Relaxed structures: GaSb/Al0.1875Ga0.8125Sb on Al0.1875Ga0.8125Sb(110)

Each layer is strained to the substrate's lattice, and an alloy is one quasirandom cell.

Bulk GaSb, strained in its (110) plane (GaSb), relaxed in r2SCAN+rVV10:
{"group": "Imm2", "cell": {"a": 4.315, "b": 4.327, "c": 6.12}, "sites": [["Ga", "2a", 0, 0, 0.2502], ["Sb", "2b", 0, 0.5, 0.4998]]}

Bulk Al0.1875Ga0.8125Sb, strained in its (110) plane (Al0.1875Ga0.8125Sb), relaxed in r2SCAN+rVV10:
{"group": "Pm", "cell": {"a": 8.662, "b": 8.655, "c": 12.24, "beta": 90.0}, "sites": [["Al", "1a", 0.875, 0, 0], ["Al", "1a", 0.875, 0, 0.5002], ["Al", "1b", 0.875, 0.5, 0.5002], ["Ga", "1a", 0.3749, 0, 0.4998], ["Ga", "1a", 0.3749, 0, 0.9998], ["Ga", "1b", 0.3747, 0.5, 0], ["Ga", "1b", 0.3749, 0.5, 0.4998], ["Ga", "1b", 0.8747, 0.5, 0.0001], ["Ga", "2c", 0.126, 0.2503, 0.7503], ["Ga", "2c", 0.1261, 0.2503, 0.2496], ["Ga", "2c", 0.6242, 0.2503, 0.2496], ["Ga", "2c", 0.6242, 0.2503, 0.7503], ["Sb", "1a", 0.1261, 0, 0.3743], ["Sb", "1a", 0.1263, 0, 0.8746], ["Sb", "1a", 0.6237, 0, 0.8747], ["Sb", "1a", 0.6239, 0, 0.3744], ["Sb", "1b", 0.1251, 0.5, 0.8754], ["Sb", "1b", 0.1263, 0.5, 0.3746], ["Sb", "1b", 0.6237, 0.5, 0.3747], ["Sb", "1b", 0.6244, 0.5, 0.8754], ["Sb", "2c", 0.3751, 0.2502, 0.6247], ["Sb", "2c", 0.3751, 0.2501, 0.1244], ["Sb", "2c", 0.8751, 0.2511, 0.1257], ["Sb", "2c", 0.8751, 0.25, 0.6264]]}

A superlattice of the two layers (6 Al, 58 Ga and 64 Sb atoms), relaxed in r2SCAN:
128
Lattice="8.655 0 0 0 12.24 0 0 0 34.5866" pbc="T T T"
Ga 0 -0.001 1.077
Ga 4.327 -0.001 1.076
Sb 2.164 4.591 1.071
Sb 6.491 4.591 1.071
Ga 0 6.119 1.076
Ga 4.327 6.119 1.077
Sb 2.164 10.711 1.072
Sb 6.491 10.711 1.072
Sb 0 1.533 3.233
Sb 4.327 1.533 3.233
Ga 2.164 3.061 3.231
Ga 6.491 3.061 3.231
Sb 0 7.652 3.233
Sb 4.327 7.652 3.234
Ga 2.164 9.18 3.232
Ga 6.491 9.18 3.232
Ga 0 0 5.391
Ga 4.327 0 5.391
Sb 2.164 4.592 5.39
Sb 6.491 4.592 5.39
Ga 0 6.119 5.392
Ga 4.327 6.119 5.392
Sb 2.164 10.712 5.39
Sb 6.491 10.712 5.39
Sb 0 1.532 7.549
Sb 4.327 1.532 7.549
Ga 2.164 3.06 7.549
Ga 6.491 3.06 7.549
Sb 0 7.652 7.549
Sb 4.327 7.652 7.549
Ga 2.164 9.18 7.549
Ga 6.491 9.18 7.549
Ga 0 -0.001 9.705
Ga 4.327 -0.001 9.707
Sb 2.164 4.591 9.707
Sb 6.491 4.591 9.707
Ga 0 6.119 9.706
Ga 4.327 6.119 9.706
Sb 2.164 10.711 9.707
Sb 6.491 10.711 9.707
Sb 0 1.532 11.862
Sb 4.327 1.532 11.866
Ga 2.164 3.06 11.866
Ga 6.491 3.06 11.866
Sb 0 7.651 11.863
Sb 4.327 7.652 11.862
Ga 2.164 9.179 11.865
Ga 6.491 9.179 11.865
Ga 0 0 14.018
Ga 4.327 -0.001 14.023
Sb 2.165 4.592 14.025
Sb 6.49 4.592 14.025
Ga 0 6.12 14.02
Ga 4.327 6.12 14.018
Sb 2.164 10.713 14.023
Sb 6.491 10.713 14.023
Sb 0 1.533 16.174
Sb 4.327 1.526 16.184
Ga 2.166 3.057 16.182
Ga 6.489 3.057 16.182
Sb 0 7.656 16.178
Sb 4.327 7.653 16.174
Ga 2.166 9.183 16.181
Ga 6.489 9.183 16.181
Al 0 0 18.349
Al 4.327 6.116 18.349
Ga 4.327 12.237 18.349
Sb 2.164 4.574 18.352
Sb 6.491 4.574 18.352
Al 0 6.117 18.35
Sb 2.171 10.702 18.351
Sb 6.484 10.702 18.351
Sb 0 1.533 20.524
Sb 4.327 1.524 20.517
Ga 2.166 3.055 20.523
Ga 6.489 3.055 20.523
Sb 0 7.657 20.522
Sb 4.328 7.653 20.523
Ga 2.167 9.184 20.522
Ga 6.488 9.184 20.522
Ga 0 0.002 22.679
Ga 4.328 0 22.68
Sb 2.166 4.593 22.679
Sb 6.489 4.593 22.679
Ga 0 6.122 22.679
Ga 4.327 6.122 22.679
Sb 2.164 10.716 22.679
Sb 6.491 10.716 22.679
Sb 0 1.533 24.834
Sb 4.327 1.524 24.843
Ga 2.166 3.056 24.836
Ga 6.488 3.056 24.836
Sb 0 7.657 24.837
Sb 4.327 7.653 24.835
Ga 2.167 9.184 24.836
Ga 6.488 9.184 24.836
Al 0 0 27.01
Sb 2.164 4.574 27.009
Sb 6.491 4.574 27.009
Al 0 6.117 27.01
Al 4.327 6.116 27.01
Sb 2.171 10.701 27.009
Sb 6.484 10.701 27.009
Ga 4.327 12.236 27.011
Sb 0 1.533 29.188
Sb 4.327 1.525 29.177
Ga 2.166 3.056 29.181
Ga 6.489 3.056 29.181
Sb 0 7.656 29.184
Sb 4.327 7.652 29.187
Ga 2.167 9.183 29.181
Ga 6.488 9.183 29.181
Ga 0 0.002 31.346
Ga 4.327 0 31.342
Sb 2.165 4.593 31.338
Sb 6.49 4.593 31.338
Ga 0 6.122 31.344
Ga 4.327 6.122 31.346
Sb 2.164 10.715 31.34
Sb 6.491 10.715 31.34
Sb 0 1.532 33.504
Sb 4.327 1.531 33.501
Ga 2.164 3.059 33.496
Ga 6.49 3.059 33.496
Sb 0 7.652 33.503
Sb 4.327 7.651 33.504
Ga 2.165 9.18 33.498
Ga 6.49 9.18 33.498
